Relaxed structures: ZnSb2

In ZnSb2, one Zn atom in 8 was replaced by Al or Cd. All runs used one cell of 24 atoms, in which the atoms and the lattice relaxed.

ZnSb2 (P43212), relaxed in r2SCAN (our DFT code):
{"group": "P4_32_12", "cell": {"a": 5.947, "c": 21.155}, "sites": [["Sb", "8b", 0.018, 0.9819, 0.8737], ["Sb", "8b", 0.1615, 0.6717, 0.4515], ["Zn", "8b", 0.1489, 0.3482, 0.197]]}

ZnSb2 (P43212), relaxed in PBEsol (our DFT code):
{"group": "P4_32_12", "cell": {"a": 5.902, "c": 21.032}, "sites": [["Sb", "8b", 0.0192, 0.9797, 0.6262], ["Sb", "8b", 0.161, 0.6718, 0.4518], ["Zn", "8b", 0.1477, 0.3487, 0.1975]]}

ZnSb2 (P43212), relaxed in vdW-DF2 (VASP):
{"group": "P4_32_12", "cell": {"a": 6.218, "c": 22.127}, "sites": [["Sb", "8b", 0.017, 0.9825, 0.8735], ["Sb", "8b", 0.1645, 0.6741, 0.4515], ["Zn", "8b", 0.147, 0.6488, 0.9468]]}

Al substituting for Zn in ZnSb2 (P43212), 1 in 8, relaxed in r2SCAN (our DFT code):
24
Lattice="5.9715 0.0052 -0.0051 0.0052 5.9811 -0.0089 -0.0181 -0.0311 21.1336" pbc="T T T"
Sb 2.028 5.003 0.994
Zn 3.893 0.9 1.065
Sb 5.917 0.122 2.584
Sb 2.918 2.83 2.613
Al 0.893 2.057 4.168
Sb 4.959 3.966 4.253
Sb 2.035 0.951 6.351
Zn 3.925 5.042 6.433
Sb 5.831 0.082 7.943
Sb 3.075 3.075 7.94
Zn 5.033 2.091 9.464
Sb 0.942 3.978 9.553
Sb 3.961 0.954 11.591
Zn 2.073 5.051 11.695
Sb 3.055 3.081 13.194
Sb 0.073 5.866 13.217
Zn 5.058 3.901 14.714
Sb 0.98 2.013 14.825
Sb 3.94 4.973 16.858
Zn 2.053 0.887 16.962
Sb 2.869 2.893 18.479
Sb 0.093 5.883 18.468
Zn 0.906 3.876 19.981
Sb 4.993 1.99 20.091

Al substituting for Zn in ZnSb2 (P43212), 1 in 8, relaxed in PBEsol (our DFT code):
24
Lattice="5.9329 0.0008 -0.005 0.0008 5.9437 -0.0055 -0.0175 -0.0192 20.9855" pbc="T T T"
Zn 3.856 0.876 1.033
Sb 1.998 4.97 0.987
Sb 5.854 0.129 2.565
Sb 2.905 2.798 2.577
Al 0.887 2.054 4.149
Sb 4.918 3.95 4.226
Sb 2.022 0.953 6.321
Zn 3.888 5.027 6.379
Sb 5.773 0.1 7.893
Sb 3.068 3.076 7.895
Zn 5.005 2.099 9.414
Sb 0.933 3.97 9.494
Sb 3.941 0.949 11.509
Zn 2.065 5.033 11.611
Sb 3.044 3.081 13.101
Sb 0.078 5.823 13.132
Zn 5.033 3.871 14.624
Sb 0.978 2.01 14.729
Sb 3.906 4.94 16.737
Zn 2.045 0.876 16.835
Sb 0.105 5.832 18.337
Sb 2.832 2.869 18.354
Sb 4.969 1.971 19.943
Zn 0.891 3.845 19.854

Al substituting for Zn in ZnSb2 (P43212), 1 in 8, relaxed in vdW-DF2 (VASP):
24
Lattice="6.2539 0.0012 -0.0062 0.0012 6.2618 -0.0012 -0.022 -0.0041 22.0211" pbc="T T T"
Zn 4.059 0.924 1.117
Sb 2.098 5.225 1.062
Sb 6.178 0.111 2.733
Sb 3.036 2.983 2.72
Al 0.936 2.166 4.324
Sb 5.211 4.141 4.441
Sb 2.118 1.019 6.592
Zn 4.091 5.266 6.722
Sb 6.112 0.121 8.245
Sb 3.187 3.224 8.287
Zn 5.295 2.219 9.858
Sb 0.987 4.217 9.942
Sb 4.165 1.033 12.077
Zn 2.163 5.337 12.196
Sb 3.205 3.238 13.734
Sb 0.072 6.175 13.791
Zn 5.303 4.07 15.334
Sb 1.048 2.116 15.444
Sb 4.131 5.203 17.579
Zn 2.181 0.947 17.682
Sb 0.082 6.172 19.238
Sb 3.008 3.044 19.286
Zn 0.914 4.081 20.827
Sb 5.219 2.076 20.933

Cd substituting for Zn in ZnSb2 (P43212), 1 in 8, relaxed in r2SCAN (our DFT code):
24
Lattice="5.9787 -0.0054 0.0099 -0.0054 5.9801 -0.0075 0.0352 -0.0266 21.3123" pbc="T T T"
Zn 3.855 0.918 1.045
Sb 1.925 5.029 0.956
Sb 2.901 2.927 2.53
Sb 5.821 0.1 2.596
Cd 0.862 2.124 4.271
Sb 4.831 4.069 4.252
Sb 2.082 0.979 6.511
Zn 3.924 5.059 6.531
Sb 5.911 0.048 8.053
Sb 3.151 3.07 8.102
Zn 5.116 2.053 9.591
Sb 1.008 3.971 9.682
Sb 4.049 0.928 11.733
Zn 2.133 5.037 11.826
Sb 3.131 3.061 13.314
Sb 0.137 5.848 13.357
Zn 5.121 3.866 14.856
Sb 1.054 1.999 14.951
Sb 3.975 4.928 16.991
Zn 2.108 0.86 17.095
Sb 2.91 2.857 18.631
Sb 0.123 5.847 18.572
Zn 0.933 3.857 20.115
Sb 5.038 1.941 20.219

Cd substituting for Zn in ZnSb2 (P43212), 1 in 8, relaxed in PBEsol (our DFT code):
24
Lattice="5.9316 -0.0054 0.0088 -0.0054 5.9326 -0.0077 0.031 -0.0273 21.1886" pbc="T T T"
Sb 1.91 4.992 0.946
Zn 3.818 0.906 1.027
Sb 2.874 2.887 2.516
Sb 5.77 0.117 2.581
Sb 4.8 4.029 4.23
Cd 0.858 2.106 4.256
Sb 2.067 0.969 6.467
Zn 3.89 5.018 6.48
Sb 5.846 0.054 8.004
Sb 3.137 3.051 8.054
Zn 5.078 2.044 9.542
Sb 0.994 3.941 9.63
Sb 4.012 0.918 11.657
Zn 2.115 5.001 11.75
Sb 3.107 3.051 13.236
Sb 0.135 5.789 13.28
Zn 5.082 3.83 14.778
Sb 1.042 1.987 14.87
Sb 3.938 4.889 16.885
Zn 2.093 0.848 16.986
Sb 2.87 2.829 18.522
Sb 0.134 5.796 18.464
Zn 0.918 3.822 20.007
Sb 4.999 1.926 20.107

Cd substituting for Zn in ZnSb2 (P43212), 1 in 8, relaxed in vdW-DF2 (VASP):
24
Lattice="6.2487 -0.0072 0.0122 -0.0072 6.2495 -0.0085 0.0431 -0.03 22.2894" pbc="T T T"
Sb 2 5.229 1.009
Zn 4.048 0.906 1.095
Sb 3.037 3.052 2.643
Sb 6.1 0.107 2.737
Sb 5.032 4.27 4.446
Cd 0.901 2.272 4.472
Sb 2.157 1.039 6.803
Zn 4.062 5.284 6.836
Sb 6.184 0.048 8.412
Sb 3.286 3.2 8.481
Zn 5.377 2.144 10.031
Sb 1.069 4.167 10.117
Sb 4.249 0.986 12.274
Zn 2.224 5.298 12.363
Sb 3.268 3.194 13.912
Sb 0.139 6.117 13.975
Zn 5.35 4.005 15.534
Sb 1.12 2.071 15.632
Sb 4.178 5.133 17.773
Zn 2.24 0.899 17.88
Sb 0.131 6.109 19.415
Sb 3.055 2.985 19.494
Zn 0.953 4.027 21.04
Sb 5.257 2.007 21.144
